Relaxed point defects in Hg3CdSe4 (Pmn21)

Each is one defect in a periodic cell, named by the atoms that it adds and removes. Nearby atoms may have rearranged, and its site needn't be the most stable one. Unless it was free, the lattice is the bulk crystal's, which may come from another functional.

Cd in place of one Hg atom (Cd13Hg35Se48), relaxed in r2SCAN+rVV10:
96
Lattice="8.6683 7.5079 -7.0987 -8.6683 7.5079 -7.0987 0 15.0158 7.0987" pbc="T T T"
Cd 0.005 13.795 -10.649
Cd 0.006 21.307 -10.638
Se -2.161 12.554 -9.777
Se 2.171 12.559 -9.779
Se 0.027 16.29 -9.779
Se 0.029 23.799 -9.777
Cd -4.351 8.721 -7.097
Hg -0.029 8.691 -7.129
Cd 4.32 8.721 -7.097
Hg -6.529 12.446 -7.122
Hg 2.139 12.448 -7.124
Hg -2.177 12.473 -7.12
Hg 6.492 12.475 -7.119
Cd -4.352 16.233 -7.091
Hg -0.031 16.204 -7.122
Cd 4.317 16.234 -7.091
Hg -2.174 19.987 -7.115
Hg 2.141 19.962 -7.118
Hg -0.032 23.712 -7.124
Se -6.518 9.95 -6.225
Se -2.187 9.97 -6.229
Se 2.154 9.955 -6.222
Se 6.49 9.966 -6.237
Se -4.355 13.738 -6.232
Se -0.011 13.722 -6.186
Se 4.314 13.74 -6.232
Se -2.189 17.483 -6.223
Se 2.152 17.469 -6.218
Se -0.009 21.234 -6.186
Se -2.186 24.996 -6.228
Se 2.15 24.978 -6.223
Se -0.007 28.762 -6.199
Hg -4.319 6.325 -3.586
Hg 4.348 6.323 -3.584
Hg -6.449 10.063 -3.569
Hg -2.129 10.061 -3.575
Hg 2.218 10.065 -3.566
Hg 6.538 10.061 -3.58
Hg -4.32 13.836 -3.578
Hg 4.347 13.837 -3.576
Hg -6.45 17.572 -3.562
Hg -2.129 17.569 -3.569
Hg 2.219 17.574 -3.562
Hg 6.541 17.567 -3.57
Hg -4.316 21.337 -3.58
Hg 4.348 21.335 -3.582
Hg -2.132 25.071 -3.575
Hg 2.216 25.074 -3.57
Cd 0.006 6.289 -3.543
Cd 0.004 13.798 -3.538
Cd 0.004 21.304 -3.54
Se -2.162 5.047 -2.678
Se 2.172 5.049 -2.677
Se 0.027 8.782 -2.679
Se -6.496 12.561 -2.675
Se -2.163 12.556 -2.671
Se 2.171 12.563 -2.671
Se 6.506 12.557 -2.674
Se 0.028 16.292 -2.678
Se -6.495 20.069 -2.676
Se -2.16 20.064 -2.671
Se 2.171 20.069 -2.674
Se 6.507 20.064 -2.676
Se 0.026 23.796 -2.682
Se -4.304 8.803 -2.639
Se 4.364 8.802 -2.639
Se -4.305 16.313 -2.634
Se 4.363 16.314 -2.634
Se -4.306 23.816 -2.641
Se 4.361 23.815 -2.643
Cd -0.022 1.205 -0.018
Hg -0.031 8.696 -0.023
Hg -2.174 12.479 -0.015
Hg 2.141 12.454 -0.015
Cd -4.353 16.236 0.01
Hg -0.031 16.202 -0.026
Cd 4.319 16.236 0.011
Hg -6.531 19.961 -0.024
Hg -2.174 19.977 -0.017
Hg 2.14 19.951 -0.022
Hg 6.498 19.989 -0.022
Se -0.009 6.214 0.913
Se -2.188 9.975 0.875
Se 2.152 9.96 0.882
Se -4.353 13.742 0.866
Se -0.01 13.725 0.917
Se 4.317 13.743 0.867
Se -2.187 17.477 0.878
Se 2.152 17.463 0.882
Se -4.351 21.244 0.862
Se -0.009 21.228 0.91
Se 4.315 21.243 0.863
Hg -2.124 17.562 3.531
Hg 2.212 17.564 3.535
Cd 0.006 13.799 3.562
Se 0.028 16.286 4.44

Cd in place of one Hg atom (Cd7Hg17Se24, charge +2), loosely relaxed in HSE06:
48
Lattice="0 7.5079 -7.0987 8.6683 0 -7.0987 -8.6683 -7.5079 -7.0987" pbc="T T T"
Cd -0.109 -1.076 -17.712
Hg 2.22 2.587 -17.723
Se -2.183 -2.475 -16.858
Se 0.158 1.288 -16.67
Cd 0.413 -6.033 -14.559
Hg 2.217 -2.461 -14.394
Hg -2.265 -1.917 -14.331
Hg 6.153 4.947 -14.256
Cd -4.302 1.218 -14.162
Cd 4.464 1.276 -14.195
Hg 0.065 1.09 -13.981
Se -2.119 2.428 -13.315
Se 2.233 2.4 -13.3
Se 0.005 -1.428 -13.245
Se -4.477 -1.263 -13.223
Se 7.885 6.946 -13.171
Se -1.925 -5.964 -13.1
Hg 4.423 6.341 -10.755
Hg -6.271 -4.876 -10.711
Hg 4.333 -1.193 -10.723
Hg 2.23 2.539 -10.673
Hg 6.501 2.483 -10.66
Hg -2.094 2.587 -10.679
Cd -0.032 -1.208 -10.589
Hg -4.309 -1.141 -10.491
Hg -2.003 -5.084 -10.431
Se -6.585 -2.395 -9.907
Se 2.174 5.076 -9.882
Se -2.187 -2.53 -9.81
Se 2.148 -2.43 -9.784
Se 0.041 1.294 -9.78
Se -2.196 5.071 -9.763
Se -4.279 -6.245 -9.71
Se -4.274 1.347 -9.74
Se 4.37 1.282 -9.733
Hg 2.587 4.617 -7.429
Hg 1.862 -2.713 -7.188
Hg 0.012 1.13 -7.157
Hg -2.252 -2.599 -7.146
Cd 4.34 1.015 -7.118
Se -4.352 -1.233 -6.269
Se -6.353 -4.905 -6.196
Se 4.044 -1.395 -6.223
Se -0.118 -1.309 -6.183
Se 2.254 2.383 -6.245
Se -2.062 2.552 -6.209
Cd -0.046 -1.211 -3.528
Se 0.122 1.337 -2.881

One interstitial Se atom (Cd6Hg18Se25, charge -2), loosely relaxed in r2SCAN+rVV10:
49
Lattice="0 7.5079 -7.0987 8.6683 0 -7.0987 -8.6683 -7.5079 -7.0987" pbc="T T T"
Cd 0.026 -1.205 -17.667
Se -2.088 -2.552 -16.762
Se 0.17 1.279 -16.823
Hg 1.77 -2.834 -14.55
Cd 4.454 1.327 -14.363
Hg 6.251 4.957 -14.343
Cd -3.609 0.77 -14.198
Hg -2.031 -3.011 -14.094
Hg 0.475 1.239 -14.061
Hg 0.461 -6.437 -14.008
Se -1.975 2.888 -13.56
Se -4.449 -1.75 -13.434
Se -1.33 -0.416 -13.397
Se -2.067 -5.519 -13.289
Se 3.736 -1.016 -13.343
Se 2.411 2.668 -13.257
Se 4.225 6.129 -13.133
Se 0.378 -3.205 -12.483
Hg 2.12 -4.845 -11.009
Hg -2.284 2.617 -11.005
Hg -4.109 -1.122 -10.932
Cd -0.043 -1.122 -10.911
Hg 6.593 2.567 -10.825
Hg -1.975 -4.881 -10.659
Hg 4.233 -1.188 -10.7
Hg -6.414 -5.145 -10.577
Hg 2.233 2.492 -10.558
Hg 4.401 6.274 -10.438
Se -6.406 -2.5 -9.909
Se -4.341 1.337 -9.899
Se -0.056 1.34 -9.9
Se -4.143 -6.221 -9.707
Se -2.14 -2.394 -9.702
Se 4.438 1.32 -9.719
Se 2.107 5.047 -9.72
Se 2.128 -2.376 -9.635
Hg 0.138 0.999 -7.293
Hg -2.888 -2.296 -7.058
Hg 1.929 -2.317 -7.05
Cd 4.331 1.044 -7.089
Hg 1.862 4.802 -7.042
Se -5.86 -5.456 -6.468
Se -2.032 2.448 -6.346
Se -0.314 -1.303 -6.151
Se 2.187 2.283 -6.181
Se -0.2 6.082 -6.12
Cd 0.024 -1.113 -3.543
Se -2.202 -2.408 -2.758
Se 0.007 1.317 -2.537

One interstitial Se atom (Cd6Hg18Se25), relaxed in r2SCAN+rVV10:
49
Lattice="0 7.5079 -7.0987 8.6683 0 -7.0987 -8.6683 -7.5079 -7.0987" pbc="T T T"
Hg 2.256 2.473 -17.981
Cd 0.046 -1.295 -17.749
Se -2.219 -2.439 -17.029
Se 0.053 1.255 -17.013
Hg -2.217 -3.169 -14.565
Hg 2.247 -2.583 -14.433
Hg 0.17 1.278 -14.439
Cd 4.32 1.147 -14.291
Hg 6.5 4.915 -14.273
Hg 0.005 -6.433 -14.217
Cd -4.208 0.987 -14.183
Se -4.193 -1.543 -13.469
Se -2.308 -5.467 -13.286
Se -2.178 2.453 -13.336
Se 2.233 2.46 -13.333
Se 0.007 -2.69 -13.07
Se -0.808 -0.481 -12.77
Hg -4.112 -1.173 -10.879
Hg -2.059 -4.792 -10.737
Hg -2.088 2.549 -10.701
Hg 6.547 2.524 -10.718
Hg 2.204 2.588 -10.7
Hg 4.212 6.423 -10.737
Hg 4.311 -1.163 -10.602
Hg -6.361 -5.007 -10.539
Cd 0.079 -0.95 -10.285
Se 2.134 -2.52 -9.871
Se -6.367 -2.418 -9.923
Se -4.285 1.27 -9.82
Se -2.173 5.074 -9.808
Se -4.173 -6.202 -9.713
Se -2.093 -2.416 -9.665
Se 4.339 1.327 -9.742
Se 2.166 5.068 -9.74
Se 0.059 1.54 -9.5
Hg 2.077 -2.596 -7.247
Cd 4.129 0.997 -7.136
Hg 2.183 4.888 -7.07
Hg -2.317 -2.572 -7.017
Hg -0.015 1.152 -6.856
Se -6.401 -5.235 -6.393
Se 4.264 -1.454 -6.251
Se -0.043 -1.386 -6.173
Se -4.447 -1.276 -6.183
Se -2.244 2.419 -6.248
Se -0.003 6.088 -6.195
Se 2.177 2.401 -6.109
Cd 0.026 -1.207 -3.533
Se 0.031 1.297 -2.677

One interstitial Se atom (Cd6Hg18Se25, charge +2), loosely relaxed in r2SCAN+rVV10:
49
Lattice="0 7.5079 -7.0987 8.6683 0 -7.0987 -8.6683 -7.5079 -7.0987" pbc="T T T"
Se 1.449 1.095 -19.394
Cd -0.227 -1.272 -17.854
Se 0.366 1.365 -17.261
Se -2.351 -2.455 -16.948
Hg 3.191 3 -16.825
Hg 1.971 -2.523 -14.42
Hg -2.547 -2.446 -14.354
Hg 6.212 4.587 -14.4
Hg -0.619 -6.49 -14.345
Cd 4.42 0.966 -14.085
Cd -4.19 1.294 -14.106
Hg 0.454 0.911 -13.701
Se -1.85 2.355 -13.529
Se 2.361 2.569 -13.479
Se -2.432 -4.955 -13.351
Se -4.642 -1.213 -13.423
Se 8.297 6.025 -13.398
Se -0.207 -1.527 -13.306
Hg -1.82 2.629 -10.905
Hg -1.928 -4.979 -10.77
Hg -4.578 -1.212 -10.805
Hg 2.414 2.522 -10.788
Hg -6.18 -5.002 -10.689
Cd -0.178 -1.318 -10.655
Hg 4.127 -1.009 -10.744
Hg 6.838 2.573 -10.575
Hg 4.07 6.418 -10.593
Se -6.702 -2.5 -9.901
Se -2.371 -2.506 -9.868
Se 0.189 1.207 -9.891
Se -2.394 4.986 -9.877
Se 2.015 4.972 -9.811
Se -4.121 -6.188 -9.66
Se 4.511 1.349 -9.729
Se -3.86 1.095 -9.633
Se 2.062 -2.282 -9.546
Hg -2.201 -2.646 -7.256
Hg -0.072 1.198 -7.279
Hg 1.843 4.872 -7.157
Cd 4.154 1.115 -7.125
Hg 1.976 -2.134 -6.802
Se -4.438 -1.512 -6.228
Se 2.068 2.411 -6.198
Se 4.339 -1.323 -6.147
Se -0.298 -1.22 -6.088
Se -2.175 2.315 -6.106
Se -5.833 -4.55 -5.662
Cd -0.171 -1.235 -3.424
Se 0.225 1.246 -2.588

One interstitial Se atom (Cd6Hg18Se25, charge +1, atomic moments summing to 0.7 μB), loosely relaxed in r2SCAN+rVV10:
49
Lattice="0 7.5079 -7.0987 8.6683 0 -7.0987 -8.6683 -7.5079 -7.0987" pbc="T T T"
Cd -0.075 -1.19 -17.817
Hg 2.697 2.823 -17.087
Se 0.207 1.332 -16.962
Se -2.203 -2.41 -16.845
Hg -0.376 -6.374 -14.428
Hg 2.003 -2.394 -14.358
Hg 0.069 1.062 -14.34
Hg 6.282 4.788 -14.272
Hg -2.311 -2.651 -14.22
Cd -4.099 1.178 -14.216
Cd 4.352 1.113 -14.096
Se -4.447 -1.309 -13.427
Se -1.972 2.46 -13.378
Se -2.346 -5.107 -13.271
Se -0.144 -1.367 -13.289
Se 2.18 2.367 -13.315
Se -7.019 1.101 -12.704
Hg -4.462 -1.258 -10.811
Cd -0.108 -1.235 -10.659
Hg 4.274 -1.097 -10.677
Hg 2.23 2.501 -10.659
Hg -2.036 2.556 -10.738
Hg 6.52 2.659 -10.702
Hg -6.407 -5.032 -10.626
Hg -1.998 -4.992 -10.633
Hg 4.264 6.315 -10.619
Se -6.608 -2.488 -9.853
Se -2.274 -2.479 -9.83
Se 0.043 1.245 -9.766
Se -2.292 5.009 -9.795
Se 2.096 5.017 -9.784
Se -4.247 -6.208 -9.725
Se -4.112 1.128 -9.652
Se 4.394 1.335 -9.699
Se 2.083 -2.257 -9.585
Hg -2.205 -2.544 -7.199
Hg 0.019 1.135 -7.128
Cd 4.182 1.128 -7.082
Hg 1.96 4.927 -7.143
Hg 2.046 -2.59 -6.883
Se -4.38 -1.369 -6.201
Se 4.26 -1.33 -6.169
Se -2.171 2.367 -6.212
Se 2.113 2.453 -6.176
Se -0.238 6.069 -6.241
Se -0.115 -1.31 -6.13
Se -5.685 -4.491 -5.827
Cd -0.093 -1.276 -3.484
Se -0.019 1.269 -2.764

One interstitial Se atom (Cd6Hg18Se25, charge +1, atomic moments summing to 0.7 μB), loosely relaxed in HSE06:
49
Lattice="0 7.5079 -7.0987 8.6683 0 -7.0987 -8.6683 -7.5079 -7.0987" pbc="T T T"
Cd -0.073 -1.201 -17.825
Hg 2.672 2.81 -17.1
Se 0.195 1.313 -16.962
Se -2.204 -2.427 -16.848
Hg -0.381 -6.369 -14.423
Hg 2.009 -2.385 -14.359
Hg 0.066 1.08 -14.325
Hg 6.294 4.806 -14.262
Hg -2.314 -2.646 -14.219
Cd -4.091 1.177 -14.227
Cd 4.366 1.112 -14.105
Se -4.449 -1.299 -13.41
Se -1.992 2.467 -13.37
Se -2.33 -5.094 -13.272
Se -0.132 -1.361 -13.302
Se 2.194 2.382 -13.32
Se -7.007 1.122 -12.718
Hg -4.464 -1.269 -10.795
Cd -0.098 -1.25 -10.662
Hg 4.278 -1.114 -10.674
Hg -2.04 2.548 -10.732
Hg 2.218 2.495 -10.658
Hg 6.516 2.647 -10.698
Hg -6.419 -5.038 -10.624
Hg -2.004 -4.999 -10.624
Hg 4.262 6.301 -10.614
Se -6.606 -2.495 -9.844
Se -2.268 -2.485 -9.824
Se 0.04 1.234 -9.763
Se -2.292 4.996 -9.789
Se 2.094 5.011 -9.782
Se -4.258 -6.219 -9.735
Se -4.133 1.145 -9.666
Se 4.383 1.323 -9.713
Se 2.101 -2.281 -9.585
Hg -2.209 -2.544 -7.193
Cd 4.195 1.141 -7.088
Hg 0.021 1.152 -7.123
Hg 1.965 4.937 -7.137
Hg 2.049 -2.572 -6.875
Se -4.386 -1.376 -6.198
Se 4.26 -1.322 -6.165
Se -2.173 2.386 -6.212
Se 2.121 2.458 -6.179
Se -0.214 6.098 -6.247
Se -0.115 -1.301 -6.142
Se -5.701 -4.501 -5.848
Cd -0.096 -1.279 -3.492
Se -0.023 1.266 -2.752

One interstitial Se atom (Cd6Hg18Se25), relaxed in HSE06:
49
Lattice="0 7.5079 -7.0987 8.6683 0 -7.0987 -8.6683 -7.5079 -7.0987" pbc="T T T"
Hg 2.245 2.476 -17.974
Cd 0.044 -1.294 -17.75
Se -2.21 -2.469 -17.02
Se 0.055 1.258 -17
Hg -2.228 -3.147 -14.548
Hg 2.272 -2.586 -14.424
Hg 0.163 1.305 -14.434
Cd 4.324 1.17 -14.298
Hg 6.498 4.92 -14.267
Hg 0.029 -6.437 -14.209
Cd -4.2 1.002 -14.197
Se -4.195 -1.519 -13.449
Se -2.278 -5.438 -13.297
Se -2.17 2.458 -13.329
Se 2.228 2.469 -13.333
Se 0.017 -2.654 -13.115
Se -0.787 -0.474 -12.772
Hg -4.13 -1.188 -10.856
Hg -2.07 -4.812 -10.735
Hg -2.095 2.544 -10.699
Hg 6.538 2.504 -10.715
Hg 2.184 2.574 -10.694
Hg 4.22 6.393 -10.727
Hg 4.301 -1.184 -10.602
Hg -6.385 -5.024 -10.546
Cd 0.064 -0.973 -10.296
Se -6.379 -2.442 -9.908
Se 2.131 -2.52 -9.847
Se -4.29 1.266 -9.831
Se 4.325 1.307 -9.759
Se -2.181 5.064 -9.802
Se -4.194 -6.217 -9.735
Se -2.105 -2.435 -9.678
Se 2.165 5.054 -9.743
Se 0.046 1.511 -9.523
Hg 2.093 -2.583 -7.22
Cd 4.15 1.022 -7.142
Hg 2.194 4.899 -7.07
Hg -2.313 -2.569 -7.021
Hg -0.01 1.172 -6.863
Se -6.398 -5.225 -6.378
Se -0.042 -1.364 -6.189
Se 4.274 -1.427 -6.248
Se -4.43 -1.264 -6.192
Se -2.236 2.427 -6.242
Se 0 6.089 -6.201
Se 2.181 2.409 -6.118
Cd 0.022 -1.222 -3.54
Se 0.022 1.28 -2.671

One interstitial Se atom (Cd6Hg18Se25, charge +2), relaxed in HSE06:
49
Lattice="0 7.5079 -7.0987 8.6683 0 -7.0987 -8.6683 -7.5079 -7.0987" pbc="T T T"
Se 1.411 1.097 -19.5
Cd -0.184 -1.311 -17.836
Se 0.311 1.359 -17.409
Se -2.325 -2.462 -16.928
Hg 3.076 2.941 -16.919
Hg -0.606 -6.512 -14.371
Hg 1.993 -2.508 -14.363
Hg 6.247 4.674 -14.366
Hg -2.51 -2.462 -14.338
Cd 4.411 0.984 -14.061
Cd -4.174 1.265 -14.143
Hg 0.421 0.974 -13.62
Se -1.893 2.373 -13.466
Se -2.407 -4.96 -13.383
Se -4.583 -1.221 -13.369
Se 2.357 2.576 -13.413
Se -0.185 -1.477 -13.307
Hg -2.042 -4.962 -10.775
Hg -1.86 2.593 -10.849
Hg -6.267 -5.001 -10.715
Cd -0.149 -1.324 -10.654
Hg -4.55 -1.218 -10.745
Hg 4.18 -1.08 -10.724
Hg 2.383 2.526 -10.742
Hg 6.74 2.554 -10.602
Hg 4.121 6.373 -10.601
Se 0.159 1.207 -9.859
Se -2.347 4.976 -9.852
Se -6.663 -2.512 -9.849
Se -2.333 -2.511 -9.836
Se 2.038 4.99 -9.804
Se -4.189 -6.199 -9.694
Se 4.469 1.309 -9.744
Se 2.085 -2.29 -9.558
Se -3.924 1.102 -9.61
Hg -2.183 -2.655 -7.225
Hg -0.078 1.227 -7.246
Hg 1.921 4.911 -7.166
Cd 4.178 1.15 -7.126
Hg 2.016 -2.143 -6.852
Se -0.308 6.021 -6.289
Se -4.405 -1.497 -6.218
Se 4.341 -1.294 -6.152
Se 2.077 2.438 -6.219
Se -0.248 -1.22 -6.131
Se -2.184 2.357 -6.136
Se -5.833 -4.58 -5.702
Cd -0.155 -1.242 -3.476
Se 0.147 1.243 -2.633

One interstitial Se atom (Cd6Hg18Se25, charge -2), relaxed in HSE06:
49
Lattice="0 7.5079 -7.0987 8.6683 0 -7.0987 -8.6683 -7.5079 -7.0987" pbc="T T T"
Cd 0.032 -1.25 -17.708
Se 0.162 1.251 -16.881
Se -2.094 -2.559 -16.797
Hg 1.931 -2.797 -14.456
Cd 4.417 1.305 -14.367
Hg 6.306 4.954 -14.314
Cd -3.696 0.836 -14.196
Hg 0.345 1.264 -14.169
Hg 0.364 -6.439 -14.094
Hg -2.02 -2.859 -14.103
Se -4.451 -1.662 -13.38
Se -2.013 2.843 -13.435
Se -2.076 -5.383 -13.336
Se 3.907 -1.072 -13.34
Se -1.396 -0.369 -13.31
Se 2.341 2.597 -13.29
Se 0.385 -3.133 -12.494
Hg 2.074 -4.804 -11.032
Cd -0.096 -1.133 -10.858
Hg -4.179 -1.149 -10.824
Hg 6.582 2.516 -10.755
Hg -2.247 2.591 -10.849
Hg -2.003 -4.962 -10.674
Hg 4.232 -1.174 -10.686
Hg -6.402 -5.126 -10.601
Hg 2.218 2.512 -10.627
Hg 4.399 6.227 -10.525
Se -6.423 -2.524 -9.868
Se -4.374 1.33 -9.893
Se -0.024 1.318 -9.853
Se -2.202 5.091 -9.829
Se -4.163 -6.276 -9.73
Se -2.169 -2.462 -9.725
Se 2.156 -2.403 -9.657
Se 4.4 1.315 -9.73
Se 2.133 5.024 -9.734
Hg 0.068 1.091 -7.229
Hg 1.993 -2.39 -7.087
Hg -2.691 -2.325 -7.071
Cd 4.352 1.096 -7.079
Hg 1.959 4.823 -7.047
Se -5.966 -5.442 -6.476
Se -2.089 2.457 -6.296
Se -0.2 -1.284 -6.184
Se 2.186 2.312 -6.185
Se -0.147 6.096 -6.164
Se 4.254 -1.352 -6.097
Cd 0.02 -1.19 -3.567
Se 0.035 1.266 -2.603

Hg in place of one Se atom (Cd6Hg19Se23, charge -4), relaxed in r2SCAN+rVV10:
48
Lattice="0 7.5079 -7.0987 8.6683 0 -7.0987 -8.6683 -7.5079 -7.0987" pbc="T T T"
Hg -1.738 0.922 -18.059
Hg 1.816 0.933 -17.849
Cd -0.016 -1.236 -17.649
Se -2.144 -2.502 -16.566
Hg 0.013 0.967 -15.34
Hg 6.513 4.985 -14.256
Hg 0.07 -6.259 -14.249
Cd -4.275 1.263 -14.175
Cd 4.274 1.298 -14.091
Hg 1.894 -2.595 -13.946
Hg -2.118 -2.545 -13.746
Se -2.22 -5.135 -13.395
Se -1.972 2.366 -13.436
Se 1.959 2.368 -13.399
Se -4.373 -1.207 -13.131
Se -0.044 -1.07 -13.088
Hg -2.179 2.594 -10.855
Hg 2.205 2.644 -10.826
Hg 4.306 -1.199 -10.713
Hg -6.438 -4.893 -10.555
Hg 6.47 2.643 -10.564
Hg 4.503 6.404 -10.551
Hg -0.001 -4.297 -10.546
Cd 0.001 -1.051 -10.419
Hg -4.342 -0.927 -10.354
Se -2.244 -2.391 -9.835
Se 4.283 1.324 -9.782
Se -2.127 5.115 -9.804
Se 2.244 5.107 -9.766
Se -4.289 -6.093 -9.707
Se 2.196 -2.385 -9.725
Se 0.021 1.488 -9.683
Se -6.524 -2.46 -9.585
Se -4.288 1.608 -9.611
Hg -2.304 -2.679 -7.227
Cd 4.279 1.18 -7.151
Hg 2.201 -2.638 -7.11
Hg -0.014 1.157 -7.053
Hg 2.213 4.992 -7.089
Se -4.392 -1.262 -6.266
Se -0.052 -1.347 -6.209
Se 2.178 2.461 -6.162
Se 0.012 6.173 -6.193
Se -6.438 -5.085 -6.137
Se 4.332 -1.291 -6.149
Se -2.181 2.494 -6.132
Cd 0.07 -1.207 -3.577
Se 0 1.286 -2.728

Hg in place of one Se atom (Cd6Hg19Se23, charge -2), loosely relaxed in r2SCAN+rVV10:
48
Lattice="0 7.5079 -7.0987 8.6683 0 -7.0987 -8.6683 -7.5079 -7.0987" pbc="T T T"
Hg 2.145 2.389 -18.111
Cd -0.071 -1.17 -17.854
Se 0.098 1.305 -16.877
Se -2.17 -2.361 -16.711
Hg 6.389 4.952 -14.443
Hg 1.348 -1.935 -14.299
Hg 0.225 -6.387 -14.189
Cd 4.334 1.225 -14.242
Hg -1.083 -3.179 -14.108
Hg 0.59 0.714 -14.115
Cd -4.242 1.13 -14.118
Se -4.116 -1.42 -13.468
Se -1.912 2.34 -13.457
Se 3.916 -1.257 -13.397
Se 2.319 2.635 -13.268
Se -2.136 -5.446 -13.185
Hg -1.326 -0.762 -12.467
Hg -4.468 -1.138 -10.855
Hg 4.151 -1.118 -10.753
Hg -2.067 2.453 -10.821
Hg 6.609 2.799 -10.721
Hg 4.402 6.35 -10.705
Hg -6.411 -4.967 -10.553
Hg -2.027 -4.851 -10.576
Hg 2.343 2.596 -10.632
Cd -0.067 -1.162 -10.012
Se -6.56 -2.418 -9.877
Se 2.102 -2.563 -9.819
Se -4.306 1.339 -9.815
Se 4.475 1.315 -9.753
Se 2.128 5.133 -9.834
Se -4.245 -6.199 -9.704
Se -2.354 -2.432 -9.578
Se 0.107 1.438 -9.606
Hg 1.991 -2.427 -7.115
Cd 4.288 1.183 -7.128
Hg 2.253 5.1 -7.144
Hg -2.745 -2.783 -6.924
Hg 0.11 1.239 -6.893
Se -6.357 -4.889 -6.498
Se -0.269 -1.319 -6.302
Se 4.278 -1.309 -6.271
Se -2.173 2.49 -6.259
Se -0.059 6.107 -6.302
Se 2.259 2.534 -6.164
Cd -0.051 -1.195 -3.658
Se -2.271 -2.469 -2.879
Se -0.01 1.286 -2.708

Hg in place of one Se atom (Cd6Hg19Se23), relaxed in r2SCAN+rVV10:
48
Lattice="0 7.5079 -7.0987 8.6683 0 -7.0987 -8.6683 -7.5079 -7.0987" pbc="T T T"
Cd -0.001 -1.19 -17.733
Se 0.219 1.312 -16.946
Se -2.112 -2.486 -16.788
Hg 2.058 -2.951 -14.398
Hg -0.221 1.106 -14.397
Cd 4.332 1.188 -14.381
Hg 0.074 -6.298 -14.219
Cd -4.357 1.172 -14.176
Hg -2.15 -2.622 -14.088
Hg 6.489 4.901 -14.127
Hg 2.092 4.848 -13.59
Se 0.084 -1.343 -13.403
Se 2.114 2.28 -13.357
Se -2.182 -5.157 -13.329
Se -4.338 -1.329 -13.298
Se -2.195 2.436 -13.282
Se 4.373 6.169 -13.144
Hg 4.855 -1.085 -11
Cd 0.012 -1.464 -10.773
Hg -2.014 -5.097 -10.653
Hg -6.448 -4.986 -10.748
Hg 2.254 2.465 -10.704
Hg 6.654 2.616 -10.743
Hg 1.67 -3.732 -10.634
Hg -4.361 -0.924 -10.624
Hg -2.214 2.25 -10.58
Hg 4.397 6.334 -10.463
Se -6.477 -2.474 -9.867
Se -2.251 -2.476 -9.889
Se 0.057 1.072 -9.864
Se -4.634 1.561 -9.872
Se 4.489 1.288 -9.803
Se 2.172 4.961 -9.767
Se -4.303 -6.167 -9.716
Se -2.163 4.865 -9.719
Hg 2.481 -1.185 -8.98
Hg -2.259 -2.631 -7.252
Hg 0.026 1.094 -7.201
Cd 4.347 1.086 -7.137
Hg 2.15 4.916 -7.084
Se -4.453 -1.33 -6.381
Se -2.161 2.345 -6.289
Se 2.187 2.363 -6.299
Se -0.01 6.179 -6.195
Se -0.148 -1.342 -6.107
Se -6.474 -5.189 -6.019
Cd -0.026 -1.284 -3.432
Se 0.056 1.242 -2.685

Hg in place of one Se atom (Cd6Hg19Se23, charge -3, atomic moments summing to 0.6 μB), relaxed in r2SCAN+rVV10:
48
Lattice="0 7.5079 -7.0987 8.6683 0 -7.0987 -8.6683 -7.5079 -7.0987" pbc="T T T"
Hg -1.678 0.938 -17.905
Cd 0.005 -1.282 -17.771
Hg 1.667 1.012 -17.438
Se -2.185 -2.493 -16.767
Hg 0.229 1.035 -14.733
Hg 0.065 -6.208 -14.2
Cd 4.405 1.245 -14.169
Hg 6.464 4.968 -14.248
Hg 2.047 -2.751 -14.11
Cd -4.45 1.313 -14.137
Hg -2.202 -2.564 -14.04
Se -2.1 2.409 -13.453
Se -4.387 -1.217 -13.26
Se -0.007 -1.227 -13.281
Se 2.229 2.516 -13.342
Se -2.142 -5.046 -13.218
Se 2.132 -5.093 -12.965
Hg -2.165 2.662 -10.864
Hg -6.427 -4.924 -10.701
Hg 4.235 -1.243 -10.722
Hg 2.299 2.614 -10.728
Cd -0.012 -1.05 -10.591
Hg -4.377 -0.9 -10.556
Hg 6.505 2.566 -10.624
Hg 4.377 6.455 -10.555
Se -2.25 -2.374 -9.963
Se 2.094 -2.52 -9.896
Se 0.044 1.459 -9.8
Se -2.158 5.138 -9.802
Se 2.177 5.112 -9.802
Se -4.314 -6.07 -9.679
Se -6.505 -2.483 -9.702
Se 4.354 1.265 -9.729
Se -4.26 1.578 -9.673
Hg -0.247 -4.358 -9.445
Hg -2.309 -2.609 -7.321
Hg 2.181 -2.502 -7.263
Hg 0.032 1.114 -7.179
Cd 4.437 1.222 -7.084
Hg 2.181 4.967 -7.133
Se -4.396 -1.28 -6.29
Se 2.208 2.434 -6.264
Se -0.004 6.183 -6.264
Se -0.064 -1.351 -6.235
Se 4.319 -1.27 -6.169
Se -2.087 2.473 -6.188
Cd 0.016 -1.159 -3.594
Se 0.036 1.313 -2.682

Hg in place of one Se atom (Cd6Hg19Se23, charge -1, atomic moments summing to 0.7 μB), relaxed in r2SCAN+rVV10:
48
Lattice="0 7.5079 -7.0987 8.6683 0 -7.0987 -8.6683 -7.5079 -7.0987" pbc="T T T"
Hg 2.191 2.412 -18.014
Cd -0.012 -1.257 -17.874
Se 0.072 1.23 -16.901
Se -2.167 -2.388 -16.802
Hg 6.407 4.949 -14.41
Hg -1.139 -2.954 -14.286
Hg 0.148 -6.375 -14.201
Hg 1.438 -2.022 -14.199
Hg 0.454 0.727 -14.243
Cd 4.341 1.204 -14.218
Cd -4.322 1.178 -14.099
Se -4.147 -1.382 -13.474
Se -1.989 2.367 -13.459
Se 3.948 -1.269 -13.357
Se 2.234 2.504 -13.27
Se -2.113 -5.205 -13.238
Hg -1.389 -0.624 -12.436
Hg -4.488 -1.125 -10.865
Hg -2.09 2.491 -10.821
Hg 4.184 -1.124 -10.707
Hg 6.601 2.706 -10.708
Hg 4.349 6.373 -10.684
Hg -6.405 -4.95 -10.588
Hg -2.061 -4.886 -10.573
Hg 2.324 2.566 -10.616
Cd -0.032 -1.14 -10.007
Se 2.118 -2.56 -9.776
Se -6.519 -2.432 -9.807
Se -4.294 1.323 -9.781
Se 2.136 5.101 -9.835
Se -4.258 -6.194 -9.685
Se -2.318 -2.421 -9.652
Se 4.459 1.313 -9.717
Se 0.076 1.451 -9.608
Hg 2.243 5.034 -7.155
Hg 2.023 -2.515 -7.079
Cd 4.339 1.208 -7.075
Hg -2.641 -2.702 -7.01
Hg 0.072 1.213 -6.914
Se -6.443 -4.866 -6.416
Se -0.225 -1.343 -6.28
Se -2.183 2.482 -6.252
Se -0.041 6.122 -6.315
Se 4.289 -1.305 -6.249
Se 2.241 2.507 -6.174
Cd -0.043 -1.202 -3.632
Se -2.256 -2.463 -2.845
Se 0.02 1.279 -2.703
